Relaxed structures: amorphous Y39Hf31Al30 oxide

A learned potential made each cell by melting and quenching, and DFT then relaxed it at 0 K.

A cell of the glass, with its volume free (Al11Hf12O63Y15), relaxed in r2SCAN+rVV10:
101
Lattice="10.8715 0 0 0 10.8715 0 0 0 10.8715" pbc="T T T"
O 7.842 4.283 0.031
Y 3.706 0.913 0.128
Al 0.114 5.874 0.116
Al 6.262 5.021 0.269
O 6.863 6.635 0.294
O 9.53 6.893 0.272
Al 1.653 8.569 0.394
Y 8.967 9.016 0.597
O 5.798 2.058 0.704
O 6.96 10.138 0.839
Hf 9.292 3.488 1.131
O 0.186 9.312 1.097
O 10.829 4.73 1.501
O 3.207 2.761 1.675
Al 1.709 3.896 1.74
Al 4.902 3.206 1.751
O 5.453 4.877 1.823
O 5.395 8.101 1.754
O 2.46 8.243 1.963
O 4.288 0.054 2.219
O 8.995 1.69 2.172
Y 6.873 0.901 2.328
O 1.346 0.335 2.554
O 2.25 5.351 2.57
Y 7.339 6.366 2.675
O 8.374 8.301 2.72
O 8.536 4.453 2.847
Al 5.138 9.501 2.811
Y 4.044 6.651 2.853
Hf 1.097 9.229 3.028
O 1.03 2.821 3.068
O 5.362 2.515 3.303
Hf 10.572 1.172 3.381
O 0.1 7.499 3.648
Y 3.068 1.272 3.732
Al 1.171 6.105 3.77
O 6.382 10.285 3.791
O 4.412 8.552 4.037
O 10.181 10.164 4.008
O 5.758 6.138 4.142
Hf 9.142 8.379 4.566
O 2.564 6.696 4.694
O 2.109 9.701 4.741
O 9.969 2.59 4.814
Hf 9.203 4.567 4.805
O 0.462 4.867 4.809
O 8.477 6.463 4.812
Al 0.924 3.089 4.871
O 1.106 1.207 5.14
Hf 5.857 2.726 5.187
O 7.302 1.36 5.334
O 2.606 3.212 5.429
O 7.438 3.982 5.481
O 4.61 1.176 5.643
Hf 3.455 8.294 5.704
O 7.636 8.881 5.872
Hf 6.249 10.467 5.88
Y 6.486 6.087 6.174
O 10.436 8.643 6.247
Y 2.937 5.178 6.33
Hf 0.818 10.341 6.306
O 5.129 4.106 6.472
O 4.385 6.787 6.722
O 9.547 4.285 6.84
O 4.667 9.551 6.757
Y 8.752 2.116 6.9
O 1.962 8.478 7.118
O 10.136 0.396 7.284
O 7.199 0.007 7.613
Y 2.885 2.098 7.594
O 2.018 0.113 7.746
O 1.168 6.033 7.676
Al 0.346 7.682 7.673
Al 10.767 4.798 7.939
Y 8.825 9.364 7.936
O 9.502 6.965 8.014
O 0.807 3.259 8.107
O 3.392 4.216 8.221
O 7.27 2.643 8.427
O 6.832 5.477 8.392
Hf 5.56 3.734 8.463
Y 3.453 9.385 8.633
O 4.717 1.882 8.854
O 0.064 9.005 8.867
Hf 8.386 6.25 9.517
O 7.622 8.293 9.547
Y 0.322 0.169 9.617
Y 6.838 0.788 9.629
O 10.219 4.962 9.628
Y 3.094 5.762 9.668
O 2.055 1.728 9.832
O 4.25 7.655 9.844
Al 0.959 3.094 9.871
O 5.072 10.241 9.902
O 8.98 10.73 9.884
O 4.919 4.564 10.198
O 2.32 9.966 10.446
O 1.425 6.985 10.576
Hf 5.887 8.497 10.703
O 10.503 2.37 10.78
O 1.782 4.348 10.808

A cell of the glass, with its volume free (Al12Hf11O61Y14), relaxed in r2SCAN+rVV10:
98
Lattice="10.818 0 0 0 10.818 0 0 0 10.818" pbc="T T T"
Y 7.762 6.599 0.024
O 4.114 0.68 0.059
Al 7.772 2.969 0.063
O 3.525 3.218 0.073
O 8.798 1.6 0.203
O 0.73 3.844 0.166
Y 3.891 5.445 0.201
O 1.342 9.251 0.2
O 1.504 1.081 0.474
O 6.169 3.273 0.663
Al 1.925 2.742 0.777
O 8.419 4.391 0.828
Al 10.148 4.651 0.893
O 4.232 8.992 0.923
Y 1.081 7.317 1.038
O 6.677 8.444 1.018
O 9.475 8.68 0.99
Y 10.287 0.163 1.149
O 5.716 6.106 1.134
O 6.342 0.541 1.285
Hf 4.934 1.955 1.442
Y 2.786 10.368 1.775
O 3.092 6.554 1.956
Hf 5.019 7.723 2.286
O 8.181 6.575 2.385
O 2.223 2.897 2.538
Y 6.76 4.758 2.477
O 10.523 4.608 2.584
Hf 8.083 8.625 2.55
O 10.342 1.769 2.725
O 0.953 10.067 2.751
O 4.966 3.523 2.939
O 9.007 10.371 2.998
O 4.195 0.911 3.119
O 0.536 7.277 3.167
O 6.227 9.021 3.507
Hf 0.527 3.162 3.752
O 3.756 8.448 3.798
Al 9.367 1.02 4.02
O 5.45 6.405 4.053
Hf 10.8 9.109 4.138
Hf 3.656 2.64 4.207
Y 9.644 5.961 4.158
Y 2.471 6.736 4.228
O 7.721 1.566 4.447
O 7.774 4.48 4.379
O 9.011 8.092 4.397
Y 5.987 0.263 4.616
O 0.849 4.935 4.883
O 10.309 0.003 5.139
O 9.901 2.692 5.084
O 1.907 2.192 5.182
O 3.382 4.566 5.2
Al 8.218 3.031 5.331
O 5.116 2.258 5.446
Hf 5.247 8.107 5.385
O 1.163 8.258 5.501
Y 5.638 4.632 5.642
O 4.605 10.081 6.009
O 6.922 9.071 6.053
Al 1.93 4.649 6.257
O 9.772 6.518 6.455
O 3.789 7.269 6.491
O 7.431 3.657 6.738
O 6.406 6.536 6.746
Hf 8.188 7.768 6.847
Al 1.892 1.838 6.922
Al 0.343 7.6 6.9
Al 10.12 10.799 6.866
O 1.556 6.116 7.24
O 9.807 9.045 7.168
O 8.722 0.887 7.303
O 0.844 0.574 7.443
O 1.663 3.478 7.544
Al 4.399 10.572 7.659
O 3.335 1.233 7.828
O 4.87 4.367 7.823
Al 5.733 5.851 8.278
Hf 2.944 7.439 8.345
Al 7.923 3.943 8.352
O 0.998 8.259 8.455
O 3.498 9.381 8.606
O 5.685 0.329 8.757
O 8.238 7.474 8.804
O 9.521 3.939 8.919
Y 4.839 2.462 8.981
Y 0.548 4.891 8.992
Hf 8.285 0.723 9.193
O 7.179 2.544 9.224
O 7.017 5.185 9.25
O 4.673 6.785 9.28
Y 1.729 10.632 9.363
Y 9.866 8.654 9.625
O 10.204 10.76 9.579
O 7.627 9.833 9.854
O 2.173 6.28 9.977
Hf 5.755 10.058 10.741
O 10.232 6.197 10.774

A cell of the glass, with its volume free (Al11Hf12O63Y15), relaxed in r2SCAN+rVV10:
101
Lattice="10.814 0 0 0 10.814 0 0 0 10.814" pbc="T T T"
O 7.491 0.503 0.016
O 10.342 10.575 0.103
Y 6.788 2.717 0.204
O 4.225 7.522 0.155
Hf 8.498 9.651 0.509
O 0.797 2.881 0.672
Hf 8.007 6.3 0.651
O 2.128 5.36 0.776
O 3.34 2.557 0.86
Y 2.573 8.91 0.928
O 6.919 8.303 0.985
O 4.668 9.869 1.023
O 2.092 0.266 1.111
Hf 0.452 6.423 1.289
O 8.935 2.471 1.354
O 9.485 7.962 1.548
O 6.547 5.414 1.761
Y 10.782 1.168 1.912
Hf 2.337 3.842 2.046
Y 4.217 0.828 2.118
O 5.91 2.322 2.132
O 9.326 5.641 2.231
O 1.065 8.026 2.412
O 9.133 10.317 2.407
Al 10.405 9.043 2.831
Y 5.559 8.494 2.98
Y 7.685 1.204 3.146
O 0.939 5.254 3.078
Hf 5.96 4.118 3.151
O 3.342 8.924 3.193
O 1.495 2.434 3.301
O 3.84 4.421 3.258
O 5.903 10.602 3.383
Al 8.982 6.885 3.457
O 0.683 10.371 3.577
Y 9.814 3.881 3.677
O 7.461 7.641 3.732
O 9.792 1.609 3.917
O 7.665 3.368 3.967
Al 2.31 9.848 4.237
O 10.137 8.001 4.269
O 3.242 0.57 4.409
Y 1.475 6.816 4.629
O 5.853 5.436 4.726
O 5.189 2.839 4.822
O 8.893 5.785 4.809
Al 10.639 0.466 4.906
Al 2.178 1.947 4.861
O 5.487 8.244 5.213
O 7.453 0.943 5.362
Hf 4.106 4.524 5.456
Hf 7.052 6.807 5.589
O 1.608 8.9 5.58
Y 5.335 10.732 5.561
O 10.386 3.815 5.746
O 3.397 6.453 5.684
O 2.507 3.383 5.8
O 9.685 10.074 5.75
O 1.028 1.144 5.959
Y 6.915 2.969 6.173
Al 10.093 8.314 6.183
Al 9.528 5.197 6.447
O 0.023 6.616 6.407
Al 8.277 10.745 6.487
Al 4.38 7.754 6.627
O 7.725 5.025 6.737
O 3.922 9.563 6.726
O 8.472 7.792 6.857
O 5.107 4.173 7.157
O 6.946 9.861 7.163
O 5.471 1.306 7.308
O 5.911 7.126 7.45
Y 0.929 3.298 7.452
Hf 2.182 9.296 7.61
O 0.113 8.919 7.784
O 8.75 0.756 7.961
O 3.031 7.61 8.097
O 9.924 4.667 8.175
Al 7.302 8.337 8.296
Hf 4.664 2.73 8.605
O 1.703 5.055 8.584
O 2.734 2.399 8.664
O 6.995 2.747 8.712
Y 6.729 5.169 8.652
Y 0.203 6.595 8.739
Hf 6.696 0.436 8.848
Hf 10.35 10.644 8.944
O 1.738 10.563 9.134
O 0.148 1.871 9.154
O 6.041 9.33 9.315
O 8.717 9.322 9.313
O 7.542 6.998 9.567
O 4.93 4.381 9.796
Y 3.277 5.942 9.799
O 5.18 1.348 9.974
Y 9.846 3.606 10.235
Hf 1.979 1.594 10.336
O 7.852 4.538 10.484
O 1.29 7.534 10.508
O 10.037 5.825 10.621
Al 5.473 8.709 10.806

A cell of the glass, with its volume free (Al11Hf12O63Y15), relaxed in r2SCAN+rVV10:
101
Lattice="10.8307 0 0 0 10.8307 0 0 0 10.8307" pbc="T T T"
O 7.721 9.695 0.079
Al 7.216 2.033 0.314
O 8.37 3.326 0.293
O 4.281 7.6 0.307
Hf 5.94 8.75 0.407
O 9.986 0.211 0.492
Y 1.728 4.368 0.612
Y 5.639 5.647 0.654
O 5.548 2.058 0.818
O 10.569 5.283 0.823
O 10.797 2.814 1.186
O 7.982 5.88 1.204
Hf 2.707 8.804 1.155
O 2.536 10.761 1.215
O 2.686 2.573 1.394
O 1.976 6.66 1.456
O 0.703 8.971 1.455
Hf 10.754 7.072 1.743
O 5.055 9.984 1.72
O 7.753 1.191 1.825
Hf 9.282 4.09 1.95
Hf 8.678 10.28 1.901
Y 0.771 0.929 1.963
O 6.437 7.729 2.211
O 4.39 5.22 2.466
O 9.147 8.308 2.684
Al 7.992 6.891 2.81
Y 5.799 0.968 2.863
Al 2.717 2.944 3.124
O 7.095 4.212 3.062
O 9.557 5.856 3.07
O 3.299 8.457 3.079
O 1.924 4.541 3.255
O 10.151 10.607 3.256
Al 5.351 4.132 3.39
Hf 2.953 6.461 3.427
O 4.435 2.654 3.604
O 7.14 10.028 3.608
Hf 5.3 8.772 3.733
O 1.722 1.685 3.79
O 0.615 7.428 3.775
O 9.858 3.44 3.88
Al 10.395 8.958 4.017
O 4.704 6.955 4.394
O 4.538 10.583 4.391
Y 0.213 5.264 4.639
O 7.577 6.584 4.553
O 6.879 1.595 4.824
Al 7.352 4.851 4.751
Y 2.571 0.303 5.149
O 5.623 4.362 5.131
O 0.841 9.598 5.249
O 2.368 6.222 5.384
O 9.208 9.144 5.466
Hf 7.353 10.575 5.626
O 6.07 8.833 5.821
Y 9.689 2.606 5.908
Hf 5.341 2.308 5.983
O 3.4 2.144 6.1
O 8.19 4.194 6.101
Al 10.396 10.35 6.345
O 9.016 0.624 6.408
Y 4.624 6.05 6.361
O 0.487 4.041 6.538
O 10.246 6.539 6.466
Y 8.116 7.494 6.617
Y 1.317 7.741 6.583
O 0.811 1.002 6.72
O 5.782 0.487 6.862
O 6.629 6.041 7.273
O 3.075 10.306 7.326
Hf 4.992 9.553 7.521
O 5.804 3.275 7.618
O 3.934 7.788 7.58
Y 2.137 2.976 7.682
O 0.234 9.537 7.839
O 7.496 9.477 7.827
O 3.564 4.84 7.851
Al 1.534 10.801 8.032
Hf 7.445 4.387 8.129
Hf 10.595 5.163 8.129
O 9.266 3.373 8.215
O 1.123 6.599 8.484
O 8.813 5.891 8.897
O 3.676 2.454 9.142
Al 4.591 3.954 9.065
Al 7.272 10.43 9.303
O 0.833 3.886 9.357
Y 3.087 6.806 9.368
O 1.178 0.856 9.469
O 5.46 10.012 9.5
O 7.724 1.24 9.634
O 6.199 4.394 9.76
Y 10.037 2.2 9.999
O 2.187 8.8 9.974
O 6.752 7.199 10.211
Y 0.09 9.397 10.159
O 3.74 4.944 10.427
Al 8.404 6.642 10.463
Y 3.76 1.192 10.826
O 9.754 7.698 10.806

A cell of the glass, with its volume free (Al11Hf12O63Y15), relaxed in r2SCAN+rVV10:
101
Lattice="10.9116 0 0 0 10.9116 0 0 0 10.9116" pbc="T T T"
O 10.749 7.65 0.116
O 5.632 2.429 0.303
O 4.586 5.238 0.257
O 6.866 10.736 0.301
O 1.52 9.417 0.413
O 1.183 1.073 0.451
O 10.235 4.331 0.565
O 4.381 0.26 0.722
Y 9.958 2.096 0.816
O 7.237 5.192 0.802
Y 9.172 6.373 0.932
O 2.234 4.452 1.165
Y 3.88 9.063 1.221
Hf 8.383 9.669 1.174
Y 3.074 1.937 1.329
Al 0.885 7.883 1.54
Hf 6.397 1.187 1.697
O 5.299 7.469 1.748
Al 0.879 10.561 1.708
O 9.96 10.875 1.736
O 7.936 2.5 1.875
O 2.563 7.441 1.947
O 8.74 8.162 2.355
Y 3.982 5.782 2.453
O 0.05 6.603 2.544
Hf 7.389 4.242 2.695
Y 0.679 4.463 2.732
O 2.057 0.443 2.772
O 0.048 2.337 2.812
O 0.65 9.112 2.841
O 7.473 10.73 2.832
O 5.41 4.077 3.062
O 8.761 5.589 3.081
O 5.025 1.317 3.153
O 2.624 3.01 3.239
Al 1.443 1.715 3.918
O 2.244 5.543 3.939
Y 9.45 0.255 4.035
Hf 9.507 7.286 4.049
O 3.955 9.287 4.036
Hf 4.347 2.892 4.279
Y 1.937 7.775 4.271
O 8.058 3.422 4.398
O 4.809 6.403 4.484
Y 6.07 0.085 4.772
Al 5.002 8.068 4.905
O 9.251 9.186 4.965
O 0.253 1.032 5.146
O 2.947 1.333 5.058
O 6.515 8.913 5.093
O 0.797 3.638 5.248
Al 3.096 10.459 5.167
O 0.138 7.292 5.297
O 7.917 0.837 5.489
Al 2.085 4.774 5.504
O 5.645 2.179 5.681
O 1.788 9.493 5.745
O 8.398 6.893 5.797
O 3.63 3.933 5.962
Hf 7.619 2.795 6.101
Al 7.91 8.647 6.126
Al 0.266 2.355 6.323
O 4.434 10.67 6.358
O 4.276 7.832 6.509
O 2.092 6.077 6.602
O 6.882 4.579 6.807
Y 0.004 8.897 6.819
Y 4.743 5.749 6.864
O 9.518 2.461 6.983
Y 3.906 1.835 7.169
O 8.805 9.847 7.376
O 1.59 2.02 7.492
O 6.856 7.926 7.57
Hf 8.026 6.079 7.714
Y 4.544 9.185 8.091
Al 1.82 6.419 8.268
O 9.299 7.512 8.445
O 5.655 2.327 8.529
Y 9.335 0.878 8.571
O 1.201 8.026 8.598
O 6.374 10.329 8.709
O 3.479 5.943 8.768
O 0.46 10.522 8.77
O 3.59 0.306 8.922
O 8.984 4.741 8.966
O 6.442 5.848 9.05
Hf 7.94 8.922 9.024
Hf 1.626 1.178 9.345
O 1.068 5.116 9.274
O 10.844 2.444 9.559
Al 10.503 4.215 9.685
Hf 5.427 0.803 9.849
Y 6.94 3.729 9.896
Al 0.345 8.989 9.924
O 8.246 1.956 10.02
O 3.012 2.671 9.972
O 4.682 8.329 10.172
O 9.398 9.883 10.187
Hf 2.917 4.617 10.251
Hf 5.842 6.802 10.834
O 7.624 7.966 10.849

A cell of the glass, with its volume free (Al12Hf11O61Y14), relaxed in r2SCAN+rVV10:
98
Lattice="10.62 0 0 0 10.62 0 0 0 10.62" pbc="T T T"
O 9.746 0.927 0.017
O 5.842 4.441 0.062
O 0.925 2.584 0.513
Hf 9.931 5.655 0.696
O 3.466 6.311 0.762
Hf 1.864 7.7 0.841
Al 10.047 9.667 0.853
O 9.166 3.764 1.003
O 1.207 5.527 1.126
O 10.272 7.716 1.103
O 6.458 9.464 1.068
O 1.181 9.734 1.269
O 3.206 3.738 1.44
O 7.317 6.98 1.604
O 3.939 8.982 1.739
O 7.379 1.62 1.896
O 2.95 1.281 2.045
Y 5.027 2.392 1.997
Hf 5.629 7.977 2.342
O 9.074 9.803 2.309
Al 8.37 2.986 2.374
Hf 1.39 2.598 2.471
Hf 3.022 5.336 2.693
Al 7.668 5.719 2.731
O 9.438 5.713 2.732
O 7.048 4.101 2.812
O 2.004 7.227 2.905
O 4.975 6.131 3.003
Y 2.465 10.147 3.306
O 9.828 2.797 3.373
Y 9.753 7.925 3.353
O 1.473 4.263 3.506
Y 7.526 0.025 3.682
O 5.527 1.073 3.741
O 0.979 1.109 3.755
O 4.4 3.561 3.868
O 6.366 8.742 3.901
O 7.451 6.149 4.43
O 0.764 9.019 4.453
Hf 5.725 5.01 4.633
Y 10.253 4.617 4.685
O 3.487 8.781 4.806
Al 10.292 1.57 4.914
O 3.067 5.676 4.896
Hf 1.998 7.39 5.024
O 8.525 1.379 5.13
O 8.745 8.971 5.102
O 0.095 6.618 5.241
Hf 4.943 2.16 5.311
O 3.431 0.756 5.447
O 6.555 3.403 5.464
Al 10.278 9.387 5.845
O 0.479 2.871 5.944
Y 6.952 7.729 5.933
Al 4.108 9.819 6.054
O 0.148 0.368 6.223
O 5.311 6.087 6.248
O 5.83 9.599 6.396
O 3.867 3.335 6.698
O 9.374 4.528 6.895
Hf 3.423 5.331 6.936
O 2.627 7.263 7.008
Y 1.953 1.317 7.107
Y 7.927 2.684 7.076
O 5.864 1.49 7.242
O 0.149 8.45 7.233
O 3.209 9.963 7.548
Al 0.156 3.67 7.594
O 1.546 4.76 7.611
Al 6.654 10.56 7.602
O 8.06 7.529 7.769
Y 9.934 6.469 7.878
O 8.293 0.476 7.972
O 6.6 4.116 8.139
Hf 1.844 8.643 8.323
O 10.347 2.151 8.435
Y 4.884 2.887 8.747
Al 9.871 0.316 8.83
O 0.986 10.503 8.832
O 3.942 5.101 8.94
O 2.713 2.334 9.026
O 6.329 9.812 9.131
O 10.498 4.422 9.515
O 1.075 7.149 9.551
O 8.037 2.698 9.67
Al 7.348 4.355 9.701
O 8.401 5.824 9.859
Y 7.567 7.893 9.913
O 9.166 9.414 9.906
Y 2.061 4.386 10.027
O 5.407 7.479 10.095
O 2.886 9.02 10.066
Al 9.881 2.745 10.22
Al 4.794 5.851 10.318
Y 2.242 0.807 10.54
O 4.804 1.004 10.524
Hf 4.817 9.506 10.463
Y 7.538 0.609 10.601
